Relaxed crystal structures

Rb2TeCl6 (Fm-3m), relaxed in r2SCANh:
{"group": "Fm-3m", "cell": {"a": 10.302}, "sites": [["Rb", "8c", 0.25, 0.25, 0.25], ["Te", "4a", 0, 0, 0], ["Cl", "24e", 0.2467, 0, 0]]}

Cs2PoCl6 (P63mc), relaxed in r2SCAN+rVV10:
{"group": "P6_3mc", "cell": {"a": 7.4, "c": 12.004}, "sites": [["Cs", "2a", 0, 0, 0.11], ["Cs", "2b", "1/3", "2/3", 0.8635], ["Po", "2b", "1/3", "2/3", 0.243], ["Cl", "6c", 0.162, 0.838, 0.3611], ["Cl", "6c", 0.4974, 0.5026, 0.1154]]}

Cs2PoCl6 (P-3m1), relaxed in r2SCAN+rVV10:
{"group": "P-3m1", "cell": {"a": 7.395, "c": 18.052}, "sites": [["Cs", "2d", "1/3", "2/3", 0.0846], ["Cs", "2c", 0, 0, 0.2502], ["Cs", "2d", "1/3", "2/3", 0.4183], ["Po", "1a", 0, 0, 0], ["Po", "2d", "1/3", "2/3", 0.6695], ["Cl", "6i", 0.8337, 0.1663, 0.0833], ["Cl", "6i", 0.4953, 0.5047, 0.252], ["Cl", "6i", 0.8312, 0.1688, 0.4153]]}
